Relaxed point defects in ZnUO4 (Imma)

Each is one defect in a periodic cell, named by the atoms that it adds and removes. Nearby atoms may have rearranged, and its site needn't be the most stable one. Unless it was free, the lattice is the bulk crystal's, which may come from another functional.

Li in place of one Zn atom (LiO48U12Zn11, charge +1), loosely relaxed in r2SCAN:
72
Lattice="-6.558 7.0092 0 -3.279 3.5046 -9.6963 -9.837 -3.5046 3.2321" pbc="T T T"
Li -3.222 3.442 -9.507
O -6.462 3.381 -8.438
O -9.771 3.425 -7.714
O -3.301 3.311 -7.622
O -9.839 7.18 -7.633
U -16.425 5.257 -6.805
O -14.461 5.282 -6.774
O -11.805 5.227 -6.635
U -9.836 5.278 -6.59
O -5.303 5.319 -6.611
Zn -6.63 7.054 -6.602
Zn -13.091 3.503 -6.499
O -7.852 5.37 -6.538
Zn -13.148 6.976 -6.47
Zn -6.58 3.561 -6.433
O -11.754 1.842 -6.348
U -9.844 1.766 -6.319
O -7.897 1.751 -6.303
O -5.264 1.746 -6.161
O -14.375 1.82 -6.239
U -9.859 8.775 -6.172
O -16.393 3.726 -5.3
O -16.455 6.819 -5.302
O -9.825 3.674 -5.198
O -9.824 6.859 -5.12
O -13.188 3.674 -4.456
O -13.22 6.698 -4.526
O -6.582 3.621 -4.414
O -6.538 6.779 -3.951
U -6.577 1.642 -3.58
O -8.534 1.69 -3.553
O -1.856 1.981 -3.624
O -4.612 1.668 -3.466
O -11.221 1.776 -3.479
Zn -9.942 0.092 -3.37
U -13.183 1.741 -3.446
Zn -9.882 3.441 -3.22
Zn -10.041 6.936 -3.201
U -13.183 5.204 -2.978
O -11.206 5.216 -3.045
O -17.701 5.252 -2.988
O -8.495 5.032 -2.887
O -4.682 4.987 -2.859
O -15.204 5.114 -2.858
U -6.586 4.943 -2.674
O -6.544 0.122 -2.034
O -13.187 0.212 -1.949
O -6.595 3.02 -1.896
O -13.147 3.331 -1.921
O -9.815 0.431 -1.389
O -3.158 0.16 -1.309
O -3.184 3.288 -1.304
O -9.875 3.358 -1.216
U -9.782 -1.465 -0.538
O -7.868 -1.517 -0.321
O -7.793 5.203 -0.311
O -5.266 5.152 -0.304
O -11.717 5.334 -0.185
U -9.745 5.299 -0.228
Zn -13.1 -0.012 -0.009
Zn -6.486 0.102 -0.013
Zn -12.877 3.607 -0.023
Zn -6.499 3.411 0.112
O -5.15 1.744 0.202
O -11.793 1.827 0.217
U -3.187 1.773 0.186
U -9.828 1.846 0.295
O -7.868 1.799 0.275
O -16.378 3.706 0.711
O -9.827 -0.111 1.153
O -9.771 3.774 1.29
O -13.187 3.685 1.873

Li in place of one Zn atom (LiO48U12Zn11, charge +2, atomic moments summing to 0.9 μB), loosely relaxed in r2SCAN:
72
Lattice="-6.558 7.0092 0 -3.279 3.5046 -9.6963 -9.837 -3.5046 3.2321" pbc="T T T"
O -6.452 3.386 -8.443
O -9.778 3.421 -7.717
O -3.307 3.32 -7.619
O -9.84 7.171 -7.625
U -16.431 5.252 -6.801
O -14.474 5.288 -6.767
O -11.811 5.231 -6.624
U -9.843 5.27 -6.577
O -5.31 5.317 -6.616
Zn -6.634 7.054 -6.614
Zn -13.089 3.512 -6.5
O -7.866 5.367 -6.534
Zn -13.134 6.983 -6.465
Zn -6.577 3.57 -6.423
Li -13.049 -0.037 -6.267
O -11.758 1.833 -6.349
U -9.848 1.777 -6.334
O -7.907 1.754 -6.323
O -5.271 1.747 -6.158
O -14.371 1.826 -6.244
U -9.863 8.785 -6.174
O -16.392 3.713 -5.313
O -16.454 6.829 -5.314
O -9.833 3.659 -5.198
O -9.823 6.867 -5.118
O -13.19 3.661 -4.455
O -13.232 6.705 -4.529
O -6.585 3.62 -4.401
O -6.525 6.784 -3.951
U -6.578 1.638 -3.57
O -8.533 1.688 -3.554
O -4.615 1.659 -3.453
O -11.222 1.773 -3.462
Zn -9.951 0.095 -3.371
U -13.186 1.74 -3.43
Zn -9.883 3.439 -3.217
Zn -10.056 6.923 -3.2
U -13.189 5.204 -2.989
O -11.212 5.21 -3.048
O -17.704 5.263 -3.004
O -8.5 5.035 -2.883
O -15.207 5.108 -2.866
O -4.676 4.968 -2.845
U -6.588 4.948 -2.671
O -6.538 0.114 -2.033
O -13.201 0.211 -1.938
O -6.602 3.024 -1.891
O -13.145 3.335 -1.92
O -9.798 0.427 -1.385
O -3.147 0.149 -1.307
O -3.176 3.285 -1.311
O -9.863 3.367 -1.21
U -9.776 -1.475 -0.542
O -11.692 -1.508 -0.395
O -7.86 -1.525 -0.326
O -5.27 5.138 -0.292
O -7.78 5.193 -0.305
O -11.699 5.329 -0.167
U -9.733 5.285 -0.21
Zn -13.092 -0.012 -0.012
Zn -6.502 0.094 -0.015
Zn -12.868 3.604 -0.028
Zn -6.499 3.398 0.123
O -5.134 1.733 0.187
O -11.782 1.834 0.215
U -3.179 1.768 0.168
U -9.816 1.844 0.289
O -7.855 1.791 0.277
O -16.375 3.696 0.723
O -9.821 -0.105 1.148
O -9.753 3.77 1.298
O -13.198 3.677 1.869
